Relaxed structures from a DFT study of Hf on Ir's site at the 1/2⟨110⟩ 60° dislocation in Ir (Fm-3m)

They can include metastable forms and reference structures, such as a clean host or a free molecule. Learned potentials proposed many of the starting structures, and made any amorphous part.

The defect in the dipole's cell (HfIr629), relaxed in PBEsol with the first 426 atoms held:
630
Lattice="41.2196 0 -0.6772 1.2199 26.5685 0.7014 0 0 8.1259" pbc="T T T"
Ir 24.336 1.26 -0.314
Ir 26.027 3.374 -0.24
Ir 32.51 5.323 -0.163
Ir 27.737 5.492 -0.171
Ir 22.82 5.698 -0.175
Ir 40.429 3.069 -0.131
Ir 37.247 5.254 -0.142
Ir 34.148 7.5 -0.118
Ir 38.822 7.468 -0.115
Ir 29.502 7.641 -0.119
Ir 24.94 7.872 -0.109
Ir 20.484 8.04 -0.073
Ir 35.735 9.694 -0.085
Ir 40.367 9.702 -0.11
Ir 31.114 9.81 -0.072
Ir 26.536 10.019 -0.053
Ir 16.011 7.983 0.024
Ir 21.998 10.23 -0.01
Ir 28.119 12.183 -0.007
Ir 23.564 12.403 0.025
Ir 17.475 10.246 0.074
Ir 19.005 12.484 0.07
Ir 25.146 14.57 0.064
Ir 15.953 14.682 0.139
Ir 20.551 14.695 0.09
Ir 22.118 16.889 0.12
Ir 12.946 10.178 0.213
Ir 14.444 12.432 0.158
Ir 11.351 14.57 0.23
Ir 23.715 19.074 0.159
Ir 11.497 7.925 0.259
Ir 9.859 12.287 0.304
Ir 23.893 25.694 0.313
Ir 8.376 9.992 0.387
Ir 5.27 12.09 0.448
Ir 6.76 14.384 0.36
Ir 2.274 7.549 0.544
Ir 6.922 7.704 0.468
Ir 3.773 9.811 0.503
Ir 2.463 0.949 0.604
Ir 3.997 3.19 0.607
Ir 0.762 5.301 0.563
Ir 5.506 5.436 0.586
Ir 0.671 11.952 0.553
Ir 7.292 1.122 0.678
Ir 8.803 3.365 0.669
Ir 10.305 5.602 0.677
Ir 12.145 1.304 0.775
Ir 17.028 1.386 0.948
Ir 13.699 3.519 0.879
Ir 21.9 1.357 1.022
Ir 18.641 3.585 1.041
Ir 23.597 3.489 1.104
Ir 15.245 5.711 1.092
Ir 34.88 5.274 1.2
Ir 39.614 5.263 1.228
Ir 30.131 5.398 1.186
Ir 25.317 5.599 1.183
Ir 20.22 5.746 1.175
Ir 36.484 7.469 1.239
Ir 41.159 7.496 1.235
Ir 31.819 7.558 1.235
Ir 27.206 7.746 1.238
Ir 18.258 8.008 1.315
Ir 22.705 7.995 1.259
Ir 33.421 9.737 1.276
Ir 38.051 9.682 1.26
Ir 28.818 9.905 1.289
Ir 24.265 10.141 1.319
Ir 19.733 10.259 1.379
Ir 25.842 12.299 1.363
Ir 21.284 12.469 1.398
Ir 22.851 14.649 1.43
Ir 5.482 23.209 1.39
Ir 6.988 25.452 1.382
Ir 13.752 7.978 1.495
Ir 15.216 10.219 1.49
Ir 16.726 12.467 1.462
Ir 13.652 14.636 1.533
Ir 18.251 14.704 1.465
Ir 24.428 16.827 1.468
Ir 15.171 16.891 1.512
Ir 19.802 16.921 1.481
Ir 12.038 19.034 1.535
Ir 16.707 19.131 1.51
Ir 21.382 19.122 1.511
Ir 8.789 21.141 1.481
Ir 13.537 21.285 1.504
Ir 18.272 21.353 1.531
Ir 10.291 23.387 1.456
Ir 15.081 23.522 1.514
Ir 11.82 25.629 1.454
Ir 12.154 12.372 1.579
Ir 9.054 14.484 1.645
Ir 10.546 16.768 1.584
Ir 7.398 18.868 1.626
Ir 23.007 21.306 1.554
Ir 24.653 23.467 1.613
Ir 19.867 23.557 1.579
Ir 16.652 25.742 1.564
Ir 21.483 25.749 1.647
Ir 9.222 7.81 1.74
Ir 10.664 10.097 1.656
Ir 7.565 12.187 1.735
Ir 5.95 16.577 1.71
Ir 6.079 9.893 1.807
Ir 4.466 14.286 1.794
Ir 1.602 3.119 1.934
Ir 3.131 5.362 1.928
Ir 4.603 7.618 1.871
Ir 1.461 9.747 1.895
Ir 2.972 12.011 1.86
Ir 4.875 1.031 1.997
Ir 6.399 3.274 1.99
Ir 7.892 5.521 1.958
Ir 9.719 1.218 2.072
Ir 11.224 3.461 2.081
Ir 14.583 1.353 2.225
Ir 19.468 1.397 2.347
Ir 16.165 3.555 2.34
Ir 12.782 5.647 2.277
Ir 24.336 1.26 2.395
Ir 21.138 3.581 2.435
Ir 26.027 3.374 2.469
Ir 32.51 5.323 2.546
Ir 27.737 5.492 2.538
Ir 17.706 5.741 2.507
Ir 22.82 5.698 2.534
Ir 40.429 3.069 2.577
Ir 37.247 5.254 2.567
Ir 34.148 7.5 2.59
Ir 38.822 7.468 2.594
Ir 29.502 7.641 2.589
Ir 24.94 7.872 2.6
Ir 20.484 8.04 2.636
Ir 35.735 9.694 2.624
Ir 40.367 9.702 2.598
Ir 31.114 9.81 2.636
Ir 16.011 7.983 2.732
Ir 26.536 10.019 2.656
Ir 21.998 10.23 2.698
Ir 28.119 12.183 2.702
Ir 23.564 12.403 2.733
Ir 4.559 25.355 2.693
Ir 17.475 10.246 2.783
Ir 19.005 12.484 2.778
Ir 25.146 14.57 2.772
Ir 15.953 14.682 2.848
Ir 20.551 14.695 2.799
Ir 17.486 16.921 2.847
Ir 22.118 16.889 2.828
Ir 6.395 21.055 2.807
Ir 11.166 21.22 2.848
Ir 7.888 23.301 2.78
Ir 12.688 23.464 2.837
Ir 9.407 25.544 2.772
Ir 12.946 10.178 2.922
Ir 14.444 12.432 2.867
Ir 11.351 14.57 2.938
Ir 12.857 16.839 2.896
Ir 9.711 18.96 2.923
Ir 14.371 19.093 2.871
Ir 19.045 19.142 2.863
Ir 23.715 19.074 2.867
Ir 15.905 21.333 2.87
Ir 20.639 21.343 2.898
Ir 17.475 23.554 2.904
Ir 14.233 25.7 2.857
Ir 11.497 7.925 2.968
Ir 9.859 12.287 3.013
Ir 8.244 16.68 2.993
Ir 22.258 23.529 2.953
Ir 23.893 25.694 3.022
Ir 19.07 25.762 2.969
Ir 8.376 9.992 3.096
Ir 6.76 14.384 3.069
Ir 5.106 18.754 3.079
Ir 6.922 7.704 3.177
Ir 3.773 9.811 3.212
Ir 5.27 12.09 3.156
Ir 2.463 0.949 3.312
Ir 3.997 3.19 3.316
Ir 0.762 5.301 3.272
Ir 5.506 5.436 3.295
Ir 2.274 7.549 3.253
Ir 0.671 11.952 3.262
Ir 7.292 1.122 3.386
Ir 8.803 3.365 3.377
Ir 10.305 5.602 3.386
Ir 12.145 1.304 3.484
Ir 13.699 3.519 3.587
Ir 17.028 1.386 3.657
Ir 21.9 1.357 3.731
Ir 18.641 3.585 3.749
Ir 23.597 3.489 3.813
Ir 15.245 5.711 3.801
Ir 34.88 5.274 3.908
Ir 39.614 5.263 3.937
Ir 30.131 5.398 3.894
Ir 25.317 5.599 3.892
Ir 20.22 5.746 3.883
Ir 36.484 7.469 3.947
Ir 41.159 7.496 3.944
Ir 31.819 7.558 3.943
Ir 27.206 7.746 3.947
Ir 18.258 8.008 4.023
Ir 22.705 7.995 3.968
Ir 33.421 9.737 3.985
Ir 38.051 9.682 3.968
Ir 28.818 9.905 3.998
Ir 24.265 10.141 4.028
Ir 19.733 10.259 4.088
Ir 25.842 12.299 4.071
Ir 21.284 12.469 4.106
Ir 22.851 14.649 4.139
Ir 5.482 23.209 4.098
Ir 6.988 25.452 4.091
Ir 13.752 7.978 4.203
Ir 15.216 10.219 4.199
Ir 16.726 12.467 4.17
Ir 13.652 14.636 4.241
Ir 18.251 14.704 4.174
Ir 24.428 16.827 4.177
Ir 15.171 16.891 4.221
Ir 19.802 16.921 4.19
Ir 12.038 19.034 4.244
Ir 16.707 19.132 4.218
Ir 21.382 19.122 4.219
Ir 8.789 21.141 4.19
Ir 13.537 21.285 4.213
Ir 18.272 21.353 4.239
Ir 10.291 23.387 4.164
Ir 15.081 23.522 4.222
Ir 11.82 25.629 4.163
Ir 12.154 12.372 4.288
Ir 10.546 16.768 4.292
Ir 7.398 18.868 4.335
Ir 23.007 21.306 4.263
Ir 24.653 23.467 4.322
Ir 19.867 23.557 4.287
Ir 16.652 25.742 4.273
Ir 9.222 7.81 4.449
Ir 10.664 10.097 4.365
Ir 7.565 12.187 4.444
Ir 9.054 14.484 4.353
Ir 5.95 16.577 4.419
Ir 21.483 25.749 4.355
Ir 6.079 9.893 4.516
Ir 4.466 14.286 4.503
Ir 1.602 3.119 4.642
Ir 3.131 5.362 4.637
Ir 4.603 7.618 4.579
Ir 1.461 9.747 4.604
Ir 2.972 12.011 4.569
Ir 4.875 1.031 4.705
Ir 6.399 3.274 4.699
Ir 7.892 5.521 4.667
Ir 9.719 1.218 4.78
Ir 11.224 3.461 4.79
Ir 14.583 1.353 4.933
Ir 16.165 3.555 5.048
Ir 12.782 5.647 4.985
Ir 24.336 1.26 5.103
Ir 19.468 1.397 5.056
Ir 21.138 3.581 5.144
Ir 26.027 3.374 5.178
Ir 27.737 5.492 5.246
Ir 17.706 5.741 5.216
Ir 22.82 5.698 5.243
Ir 40.429 3.069 5.286
Ir 32.51 5.323 5.254
Ir 37.247 5.254 5.275
Ir 34.148 7.5 5.299
Ir 38.822 7.468 5.302
Ir 29.502 7.641 5.298
Ir 24.94 7.872 5.308
Ir 20.484 8.04 5.344
Ir 35.735 9.694 5.333
Ir 40.367 9.702 5.307
Ir 31.114 9.81 5.345
Ir 16.011 7.983 5.441
Ir 26.536 10.019 5.365
Ir 21.998 10.23 5.407
Ir 28.119 12.183 5.411
Ir 23.564 12.403 5.442
Ir 4.559 25.355 5.402
Ir 17.475 10.246 5.492
Ir 19.005 12.484 5.487
Ir 25.146 14.57 5.481
Ir 20.551 14.695 5.508
Ir 22.118 16.889 5.537
Ir 6.395 21.055 5.516
Ir 7.888 23.301 5.489
Ir 12.688 23.464 5.546
Ir 9.407 25.544 5.481
Ir 12.946 10.178 5.63
Ir 14.444 12.432 5.576
Ir 11.351 14.57 5.647
Ir 15.953 14.682 5.556
Ir 12.857 16.839 5.605
Ir 17.486 16.921 5.556
Ir 9.711 18.96 5.631
Ir 14.371 19.093 5.58
Ir 19.045 19.142 5.572
Ir 23.715 19.074 5.576
Ir 11.166 21.22 5.557
Ir 15.905 21.333 5.579
Ir 20.639 21.343 5.607
Ir 17.475 23.554 5.613
Ir 14.233 25.7 5.565
Ir 11.497 7.925 5.676
Ir 9.859 12.287 5.722
Ir 8.244 16.68 5.702
Ir 22.258 23.529 5.662
Ir 23.893 25.694 5.73
Ir 19.07 25.762 5.678
Ir 8.376 9.992 5.804
Ir 6.76 14.384 5.778
Ir 5.106 18.754 5.788
Ir 6.922 7.704 5.885
Ir 3.773 9.811 5.921
Ir 5.27 12.09 5.865
Ir 2.463 0.949 6.021
Ir 3.997 3.19 6.024
Ir 0.762 5.301 5.981
Ir 5.506 5.436 6.003
Ir 2.274 7.549 5.961
Ir 0.671 11.952 5.971
Ir 7.292 1.122 6.095
Ir 8.803 3.365 6.086
Ir 10.305 5.602 6.094
Ir 12.145 1.304 6.192
Ir 13.699 3.519 6.296
Ir 17.028 1.386 6.366
Ir 21.9 1.357 6.439
Ir 23.597 3.489 6.521
Ir 18.641 3.585 6.458
Ir 15.245 5.711 6.509
Ir 34.88 5.274 6.617
Ir 39.614 5.263 6.645
Ir 30.131 5.398 6.603
Ir 25.317 5.599 6.6
Ir 20.22 5.746 6.592
Ir 36.484 7.469 6.656
Ir 41.159 7.496 6.652
Ir 31.819 7.558 6.652
Ir 27.206 7.746 6.655
Ir 18.258 8.008 6.732
Ir 22.705 7.995 6.677
Ir 33.421 9.737 6.694
Ir 38.051 9.682 6.677
Ir 28.818 9.905 6.707
Ir 24.265 10.141 6.737
Ir 19.733 10.259 6.796
Ir 25.842 12.299 6.78
Ir 21.284 12.469 6.815
Ir 22.851 14.649 6.848
Ir 5.482 23.209 6.807
Ir 6.988 25.452 6.799
Ir 13.752 7.978 6.912
Ir 15.216 10.219 6.908
Ir 16.726 12.467 6.879
Ir 18.251 14.704 6.882
Ir 24.428 16.827 6.886
Ir 15.171 16.891 6.929
Ir 19.802 16.921 6.899
Ir 16.707 19.132 6.927
Ir 21.382 19.122 6.928
Ir 8.789 21.141 6.899
Ir 13.537 21.285 6.922
Ir 18.272 21.353 6.948
Ir 10.291 23.387 6.873
Ir 15.081 23.522 6.931
Ir 11.82 25.629 6.871
Ir 12.154 12.372 6.997
Ir 13.652 14.636 6.95
Ir 10.546 16.768 7.001
Ir 7.398 18.868 7.043
Ir 12.038 19.034 6.952
Ir 23.007 21.306 6.971
Ir 24.653 23.467 7.03
Ir 19.867 23.557 6.996
Ir 16.652 25.742 6.982
Ir 10.664 10.097 7.074
Ir 9.054 14.484 7.062
Ir 5.95 16.577 7.128
Ir 21.483 25.749 7.064
Ir 9.222 7.81 7.158
Ir 6.079 9.893 7.224
Ir 7.565 12.187 7.153
Ir 4.466 14.286 7.211
Ir 3.131 5.362 7.346
Ir 4.603 7.618 7.288
Ir 1.461 9.747 7.313
Ir 2.972 12.011 7.277
Ir 4.875 1.031 7.414
Ir 1.602 3.119 7.351
Ir 6.399 3.274 7.407
Ir 7.892 5.521 7.376
Ir 9.719 1.218 7.489
Ir 11.224 3.461 7.498
Ir 14.583 1.353 7.642
Ir 12.782 5.647 7.694
Ir 19.468 1.397 7.765
Ir 16.165 3.555 7.757
Ir 21.138 3.581 7.852
Ir 17.706 5.741 7.925
Ir 4.559 25.355 8.11
Ir 6.395 21.055 8.225
Ir 7.888 23.301 8.198
Ir 9.407 25.544 8.19
Ir 12.857 16.839 8.313
Ir 17.486 16.921 8.265
Ir 9.711 18.96 8.34
Ir 14.371 19.093 8.289
Ir 19.045 19.142 8.28
Ir 11.166 21.22 8.266
Ir 15.905 21.333 8.287
Ir 20.639 21.343 8.316
Ir 12.688 23.464 8.254
Ir 17.475 23.554 8.321
Ir 14.233 25.7 8.274
Ir 8.244 16.68 8.411
Ir 22.258 23.529 8.371
Ir 19.07 25.762 8.387
Ir 5.106 18.754 8.497
Ir 34.02 0.871 -0.259
Ir 29.189 1.042 -0.291
Ir 38.849 0.856 -0.188
Ir 35.644 3.057 -0.191
Ir 30.855 3.172 -0.223
Ir 37.293 11.897 -0.064
Ir 38.825 14.132 -0.055
Ir 40.336 16.379 -0.077
Ir 41.803 18.626 -0.059
Ir 32.691 11.982 -0.033
Ir 34.264 14.152 0.002
Ir 29.708 14.351 0.036
Ir 35.823 16.346 0.027
Ir 31.286 16.506 0.079
Ir 26.729 16.742 0.107
Ir 37.289 18.637 0.098
Ir 32.895 18.67 0.141
Ir 28.346 18.905 0.157
Hf 35.21 20.81 0.206
Ir 30.175 21.055 0.212
Ir 25.379 21.24 0.207
Ir 40.242 20.883 0.277
Ir 36.859 23.026 0.343
Ir 31.912 23.161 0.284
Ir 27.053 23.381 0.269
Ir 28.73 25.5 0.338
Ir 3.664 16.476 0.444
Ir 38.507 25.243 0.438
Ir 33.597 25.281 0.367
Ir 2.172 14.21 0.515
Ir 41.781 23.073 0.475
Ir 36.429 0.847 1.124
Ir 31.608 0.947 1.074
Ir 26.764 1.152 1.052
Ir 33.253 3.098 1.144
Ir 28.448 3.266 1.123
Ir 38.035 3.05 1.188
Ir 34.991 11.92 1.308
Ir 39.591 11.913 1.265
Ir 30.398 12.069 1.334
Ir 36.549 14.111 1.328
Ir 41.104 14.161 1.253
Ir 38.077 16.36 1.334
Ir 3.973 20.987 1.338
Ir 2.132 25.28 1.273
Ir 31.982 14.23 1.373
Ir 27.43 14.467 1.406
Ir 33.549 16.382 1.41
Ir 39.541 18.619 1.397
Ir 29.015 16.635 1.451
Ir 35.081 18.496 1.517
Ir 30.629 18.792 1.505
Ir 26.038 19 1.513
Ir 32.592 20.943 1.576
Ir 37.806 20.866 1.603
Ir 27.762 21.154 1.562
Ir 29.47 23.277 1.629
Ir 39.323 23.041 1.75
Ir 34.332 23.055 1.665
Ir 36.027 25.216 1.747
Ir 31.16 25.388 1.705
Ir 26.307 25.606 1.682
Ir 2.838 18.653 1.85
Ir 0.052 0.891 1.907
Ir 1.385 16.409 1.882
Ir 40.916 25.245 1.855
Ir 34.022 0.876 2.448
Ir 29.186 1.045 2.416
Ir 1.495 20.938 2.434
Ir 38.848 0.855 2.523
Ir 35.644 3.058 2.517
Ir 30.855 3.169 2.488
Ir 37.294 11.896 2.645
Ir 40.339 16.38 2.631
Ir 41.806 18.622 2.644
Ir 32.69 11.978 2.676
Ir 34.262 14.143 2.71
Ir 38.825 14.132 2.653
Ir 29.708 14.352 2.744
Ir 35.833 16.298 2.743
Ir 3.051 23.119 2.666
Ir 31.288 16.511 2.789
Ir 26.727 16.74 2.816
Ir 37.303 18.587 2.799
Ir 32.866 18.651 2.847
Ir 28.342 18.902 2.863
Ir 35.221 20.851 2.906
Ir 30.131 21.051 2.932
Ir 25.378 21.24 2.916
Ir 40.289 20.887 2.998
Ir 36.817 23.001 3.04
Ir 31.897 23.158 2.996
Ir 27.051 23.382 2.977
Ir 28.73 25.501 3.046
Ir 38.462 25.209 3.141
Ir 33.582 25.302 3.091
Ir 2.172 14.21 3.223
Ir 3.664 16.477 3.153
Ir 41.799 23.083 3.185
Ir 36.43 0.845 3.831
Ir 31.61 0.94 3.785
Ir 26.764 1.152 3.761
Ir 28.445 3.266 3.831
Ir 38.034 3.049 3.897
Ir 33.251 3.1 3.853
Ir 34.992 11.918 4.017
Ir 39.591 11.916 3.973
Ir 30.4 12.072 4.042
Ir 36.549 14.111 4.042
Ir 41.105 14.16 3.961
Ir 38.089 16.357 4.045
Ir 3.97 20.986 4.048
Ir 2.137 25.284 3.981
Ir 31.983 14.235 4.082
Ir 27.43 14.467 4.114
Ir 33.555 16.394 4.12
Ir 39.55 18.622 4.104
Ir 29.015 16.634 4.16
Ir 35.09 18.554 4.184
Ir 30.621 18.79 4.215
Ir 26.037 18.999 4.222
Ir 32.62 20.936 4.277
Ir 37.797 20.861 4.293
Ir 27.758 21.154 4.273
Ir 29.465 23.281 4.339
Ir 34.338 23.04 4.367
Ir 31.15 25.392 4.413
Ir 26.308 25.606 4.391
Ir 39.331 23.041 4.458
Ir 36.026 25.214 4.455
Ir 0.051 0.89 4.614
Ir 1.386 16.409 4.592
Ir 2.84 18.652 4.558
Ir 40.915 25.244 4.56
Ir 29.186 1.045 5.128
Ir 1.493 20.939 5.145
Ir 34.023 0.875 5.159
Ir 38.849 0.856 5.228
Ir 35.644 3.058 5.226
Ir 30.855 3.17 5.193
Ir 40.34 16.378 5.341
Ir 37.294 11.896 5.352
Ir 32.691 11.979 5.384
Ir 34.262 14.146 5.42
Ir 38.825 14.131 5.363
Ir 35.833 16.311 5.427
Ir 41.808 18.619 5.357
Ir 3.053 23.121 5.373
Ir 29.708 14.352 5.453
Ir 31.287 16.511 5.498
Ir 26.727 16.74 5.525
Ir 37.302 18.592 5.513
Ir 32.864 18.65 5.56
Ir 28.342 18.903 5.577
Ir 35.241 20.854 5.638
Ir 30.132 21.049 5.617
Ir 25.379 21.24 5.622
Ir 40.291 20.883 5.69
Ir 31.897 23.159 5.697
Ir 27.051 23.382 5.687
Ir 36.823 23.009 5.763
Ir 33.577 25.305 5.774
Ir 28.73 25.5 5.756
Ir 2.172 14.211 5.933
Ir 3.664 16.476 5.861
Ir 41.796 23.083 5.894
Ir 38.463 25.213 5.85
Ir 36.429 0.846 6.539
Ir 31.608 0.947 6.497
Ir 26.764 1.152 6.47
Ir 28.447 3.266 6.54
Ir 38.035 3.05 6.606
Ir 33.253 3.098 6.562
Ir 34.991 11.92 6.726
Ir 39.591 11.912 6.683
Ir 41.104 14.161 6.671
Ir 2.138 25.284 6.69
Ir 30.399 12.069 6.75
Ir 36.548 14.111 6.751
Ir 31.981 14.231 6.791
Ir 27.43 14.467 6.823
Ir 33.551 16.385 6.829
Ir 38.079 16.359 6.754
Ir 35.085 18.498 6.838
Ir 39.543 18.627 6.815
Ir 3.969 20.987 6.755
Ir 29.015 16.635 6.868
Ir 30.631 18.796 6.926
Ir 26.037 19 6.931
Ir 32.581 20.942 6.978
Ir 37.813 20.871 6.987
Ir 27.759 21.154 6.984
Ir 29.467 23.276 7.049
Ir 34.334 23.06 7.075
Ir 31.159 25.388 7.121
Ir 26.308 25.605 7.1
Ir 39.33 23.048 7.165
Ir 36.027 25.216 7.164
Ir 0.054 0.891 7.323
Ir 1.385 16.41 7.303
Ir 2.839 18.653 7.268
Ir 40.922 25.247 7.267
Ir 1.487 20.937 7.851
Ir 3.044 23.118 8.082
